Relaxed structures from a DFT study of an adlayer of CH2CHCH2 on Co(0001)

They can include metastable forms and reference structures, such as a clean host or a free molecule. Learned potentials proposed many of the starting structures, and made any amorphous part.

A slab (C18Co64H30, net moment 102 μB), relaxed in rev-vdW-DF2 with the first 32 atoms held:
112
Lattice="9.913 0 0 -4.9565 8.5849 0 0 0 25" pbc="T T F"
Co 0 1.431 6
Co 2.478 1.431 6
Co 4.957 1.431 6
Co 7.435 1.431 6
Co -1.239 3.577 6
Co 1.239 3.577 6
Co 3.717 3.577 6
Co 6.196 3.577 6
Co -2.478 5.723 6
Co 0 5.723 6
Co 2.478 5.723 6
Co 4.957 5.723 6
Co -3.717 7.87 6
Co -1.239 7.87 6
Co 1.239 7.87 6
Co 3.717 7.87 6
Co 1.239 0.715 8.001
Co 3.717 0.715 8.001
Co 6.196 0.715 8.001
Co 8.674 0.715 8.001
Co 0 2.862 8.001
Co 2.478 2.862 8.001
Co 4.957 2.862 8.001
Co 7.435 2.862 8.001
Co -1.239 5.008 8.001
Co 1.239 5.008 8.001
Co 3.717 5.008 8.001
Co 6.196 5.008 8.001
Co -2.478 7.154 8.001
Co 0 7.154 8.001
Co 2.478 7.154 8.001
Co 4.957 7.154 8.001
Co 2.463 1.419 10.045
Co 4.958 1.423 10.015
Co 7.438 1.424 10.021
Co -1.244 3.586 10.034
Co 1.235 3.574 10.021
Co 3.72 3.59 10.031
Co 6.195 3.574 10.018
Co -2.485 5.727 10.038
Co -0.005 5.723 10.037
Co 2.48 5.708 10.031
Co 4.944 5.739 10.035
Co -1.25 7.871 10.025
Co 1.229 7.875 10.025
Co 3.734 7.866 10.028
Co 0.018 1.423 10.056
Co -3.733 7.888 10.07
Co 4.951 2.829 11.938
Co 7.44 2.843 11.946
Co 2.488 2.863 11.94
Co 6.157 4.981 11.928
Co 2.463 7.137 11.9
Co 3.73 0.732 11.957
Co 8.683 0.709 11.961
Co 0.007 2.886 11.96
Co 1.238 4.996 11.962
Co 3.696 4.984 12.045
Co -0.012 7.149 11.96
Co -2.474 7.168 11.966
Co 4.946 7.169 12.05
Co 6.215 0.683 12.051
Co 1.288 0.78 12.134
Co -1.287 5 12.056
C 5.013 1.398 13.672
C 7.489 1.458 13.694
C -0.107 4.281 13.696
C -1.245 6.48 13.696
H 5.014 2.499 13.895
H 7.43 2.562 13.905
H 0.853 4.802 13.933
C 4.727 5.536 13.879
H -0.253 6.965 13.917
C 6.264 0.751 14.007
C 3.505 4.807 14.043
H 5.675 4.978 14.025
C -1.279 5.067 14.014
C 4.79 6.971 14.036
H 4.109 0.934 14.098
H -0.113 3.257 14.111
H -2.064 7.067 14.149
C 1.523 1.033 14.231
H 8.399 1.034 14.154
H 0.429 0.939 14.322
H 3.56 3.78 14.407
H 1.978 0.071 14.501
H 2.678 5.38 14.478
H -4.221 7.342 14.525
H 3.88 7.426 14.458
H -2.105 4.647 14.593
H 1.334 8.405 14.579
H 1.572 3.051 15.111
C 2.013 2.052 15.165
C 2.916 1.84 16.143
H 3.376 0.859 16.298
H 6.006 2.415 16.364
H 1.362 5.566 16.512
H 5.022 4.639 16.65
H -0.127 6.685 16.611
C 6.631 3.256 16.662
C 0.953 6.563 16.692
H 3.206 2.633 16.836
H 7.693 3.062 16.84
C 6.095 4.522 16.84
H 3.689 6.621 16.992
C 1.777 7.622 17.044
H 6.256 0.005 17.235
C -3.107 5.649 17.22
C 3.155 7.558 17.162
H -3.593 6.616 17.344
H -2.038 5.588 17.435
H 3.744 8.431 17.443
